Relaxed crystal structures

MgBeSn2P4 (I-4), relaxed in HSE06:
{"group": "I-4", "cell": {"a": 5.601, "c": 11.316}, "sites": [["Mg", "2a", 0, 0, 0], ["Be", "2c", 0, 0.5, 0.25], ["Sn", "2b", 0, 0, 0.5], ["Sn", "2d", 0, 0.5, 0.75], ["P", "8g", 0.2256, 0.2743, 0.1349]]}

Mg3Sn3O6N2 (R-3m), relaxed in HSE06:
{"group": "R-3m", "cell": {"a": 6.212, "c": 15.184}, "sites": [["Mg", "3b", 0, 0, 0.5], ["Mg", "6c", 0, 0, 0.1254], ["Sn", "9e", 0.5, 0, 0], ["N", "6c", 0, 0, 0.2624], ["O", "18h", 0.1775, 0.8225, 0.0807]]}

MgSn2S3 (Pnma), relaxed in HSE06:
{"group": "Pnma", "cell": {"a": 11.927, "b": 3.921, "c": 13.412}, "sites": [["Sn", "4c", 0.3559, 0.25, 0.4666], ["Sn", "4c", 0.0221, 0.25, 0.655], ["Mg", "4c", 0.2389, 0.25, 0.1968], ["S", "4c", 0.0691, 0.25, 0.093], ["S", "4c", 0.3789, 0.25, 0.0609], ["S", "4c", 0.1921, 0.25, 0.7838]]}

MgSn2WO6 (R3), relaxed in HSE06:
{"group": "R3", "cell": {"a": 5.13, "c": 23.43}, "sites": [["Mg", "3a", 0, 0, 0.3333], ["W", "3a", 0, 0, 0.6668], ["Sn", "3a", 0, 0, 0.0942], ["Sn", "3a", 0, 0, 0.9059], ["O", "9b", 0.3604, 0.022, 0.0458], ["O", "9b", 0.662, 0.0223, 0.9544]]}

Mg2HgSn3I12 (P-1), relaxed in HSE06:
{"group": "P-1", "cell": {"a": 8.891, "b": 11.571, "c": 7.625, "alpha": 89.74, "beta": 90.12, "gamma": 100.81}, "sites": [["Hg", "1a", 0, 0, 0], ["Sn", "1d", 0.5, 0, 0], ["Sn", "2i", 0.3334, 0.3358, -0.0028], ["Mg", "2i", 0.161, 0.6659, 0.0001], ["I", "2i", 0.2067, 0.8791, 0.2217], ["I", "2i", 0.3678, 0.5667, 0.2325], ["I", "2i", 0.5809, 0.2334, 0.229], ["I", "2i", 0.7314, 0.891, 0.2407], ["I", "2i", 0.9022, 0.547, 0.2196], ["I", "2i", 0.0438, 0.2211, 0.2218]]}

Mg2HfSn3I14 (P1), relaxed in HSE06:
{"group": "P1", "cell": {"a": 11.747, "b": 11.786, "c": 7.585, "alpha": 90.5, "beta": 91.05, "gamma": 121.53}, "sites": [["Hf", "1a", 0.1414, 0.7287, 0.0051], ["Sn", "1a", 0.2819, 0.4059, 0.0133], ["Sn", "1a", 0.5887, 0.8462, -0.0157], ["Sn", "1a", 0.8567, 0.2715, 0.0088], ["Mg", "1a", 0.4297, 0.1503, -0.0017], ["Mg", "1a", 0.7139, 0.571, -0.0065], ["I", "1a", 0.202, 0.9553, 0.2129], ["I", "1a", 0.3053, 0.6826, 0.232], ["I", "1a", 0.4915, 0.3769, 0.2274], ["I", "1a", 0.6095, 0.1002, 0.2225], ["I", "1a", 0.7534, 0.7872, 0.2183], ["I", "1a", 0.9198, 0.5567, 0.2225], ["I", "1a", 0.0528, 0.2345, 0.2463], ["I", "1a", 0.2471, 0.1869, 0.7838], ["I", "1a", 0.3524, 0.9051, 0.779], ["I", "1a", 0.5474, 0.6125, 0.7538], ["I", "1a", 0.6553, 0.333, 0.7873], ["I", "1a", 0.807, 0.0487, 0.7599], ["I", "1a", 0.952, 0.7467, 0.7874], ["I", "1a", 0.1061, 0.5145, 0.7807]]}

Mg2HfSn3I14 (P1), relaxed in HSE06:
{"group": "P1", "cell": {"a": 11.737, "b": 11.487, "c": 7.576, "alpha": 89.13, "beta": 89.93, "gamma": 118.99}, "sites": [["Hf", "1a", 0.1461, 0.7239, 0.0037], ["Mg", "1a", 0.2738, 0.4059, 0.0032], ["Sn", "1a", 0.5887, 0.8644, 0.0006], ["Sn", "1a", 0.8601, 0.2718, -0.003], ["Mg", "1a", 0.4197, 0.1516, -0.0155], ["Sn", "1a", 0.7006, 0.5627, 0.0089], ["I", "1a", 0.2072, 0.9443, 0.2161], ["I", "1a", 0.3167, 0.6571, 0.2099], ["I", "1a", 0.4555, 0.3654, 0.2283], ["I", "1a", 0.6077, 0.1059, 0.2225], ["I", "1a", 0.7424, 0.7965, 0.2506], ["I", "1a", 0.9439, 0.5569, 0.2374], ["I", "1a", 0.0583, 0.2498, 0.2294], ["I", "1a", 0.245, 0.2007, 0.7827], ["I", "1a", 0.3583, 0.9037, 0.776], ["I", "1a", 0.5103, 0.6025, 0.7788], ["I", "1a", 0.6386, 0.3136, 0.7629], ["I", "1a", 0.8193, 0.0483, 0.7655], ["I", "1a", 0.9713, 0.7514, 0.7826], ["I", "1a", 0.1216, 0.5057, 0.7831]]}

Mg3HfSn4I18 (P3), relaxed in HSE06:
{"group": "P3", "cell": {"a": 13.306, "c": 7.597}, "sites": [["Hf", "1a", 0, 0, 0.0034], ["Sn", "1c", "2/3", "1/3", 0.008], ["Sn", "3d", 0.343, 0.3624, -0.0004], ["Mg", "3d", 0.3375, 0.9907, 0], ["I", "3d", 0.2028, 0.0941, 0.2135], ["I", "3d", 0.088, 0.2013, 0.7792], ["I", "3d", 0.5694, 0.7749, 0.2269], ["I", "3d", 0.4281, 0.8865, 0.7737], ["I", "3d", 0.9119, 0.445, 0.2424], ["I", "3d", 0.7567, 0.5556, 0.7872]]}

Mg3HfSn4I18 (C2), relaxed in HSE06:
{"group": "C2", "cell": {"a": 23.045, "b": 13.256, "c": 7.659, "beta": 87.59}, "sites": [["Hf", "2a", 0, 0.0067, 0], ["Mg", "2a", 0, 0.6567, 0], ["Mg", "4c", 0.164, 0.1733, 0.0044], ["Sn", "4c", 0.1555, 0.495, 0.0023], ["Sn", "4c", 0.175, 0.8301, 0.996], ["I", "4c", 0.0512, 0.1472, 0.219], ["I", "4c", 0.0508, 0.5236, 0.2374], ["I", "4c", 0.0451, 0.8436, 0.2072], ["I", "4c", 0.2105, 0.0131, 0.2171], ["I", "4c", 0.2125, 0.3196, 0.242], ["I", "4c", 0.2315, 0.677, 0.227], ["I", "4c", 0.8967, 0.0113, 0.2222], ["I", "4c", 0.8899, 0.3212, 0.2009], ["I", "4c", 0.8961, 0.6647, 0.2304]]}

Mg3HfSn4I18 (P3), relaxed in HSE06:
{"group": "P3", "cell": {"a": 7.556, "c": 22.859}, "sites": [["Hf", "1b", "1/3", "2/3", -0.0027], ["Sn", "1c", "2/3", "1/3", -0.0026], ["Mg", "1a", 0, 0, 0.324], ["Mg", "1b", "1/3", "2/3", 0.3239], ["Mg", "1c", "2/3", "1/3", 0.324], ["Sn", "1a", 0, 0, 0.6614], ["Sn", "1b", "1/3", "2/3", 0.661], ["Sn", "1c", "2/3", "1/3", 0.6612], ["I", "3d", 0.3315, 0.9697, 0.0709], ["I", "3d", 0.6378, 0.9699, 0.9237], ["I", "3d", 0.3334, -0.0001, 0.3937], ["I", "3d", 0.6669, 0.0001, 0.2543], ["I", "3d", 0.3331, 0.0005, 0.7455], ["I", "3d", 0.666, -0.0005, 0.577]]}

Mg3ZrSn4I18 (P3), relaxed in HSE06:
{"group": "P3", "cell": {"a": 7.556, "c": 22.825}, "sites": [["Zr", "1b", "1/3", "2/3", -0.0027], ["Sn", "1c", "2/3", "1/3", -0.0026], ["Mg", "1a", 0, 0, 0.3236], ["Mg", "1b", "1/3", "2/3", 0.3235], ["Mg", "1c", "2/3", "1/3", 0.3235], ["Sn", "1a", 0, 0, 0.6618], ["Sn", "1b", "1/3", "2/3", 0.6615], ["Sn", "1c", "2/3", "1/3", 0.6616], ["I", "3d", 0.3323, 0.9719, 0.0712], ["I", "3d", 0.6393, 0.9722, 0.9234], ["I", "3d", 0.3334, -0.0001, 0.3933], ["I", "3d", 0.6669, 0.0001, 0.2537], ["I", "3d", 0.3331, 0.0003, 0.746], ["I", "3d", 0.6661, -0.0003, 0.5772]]}
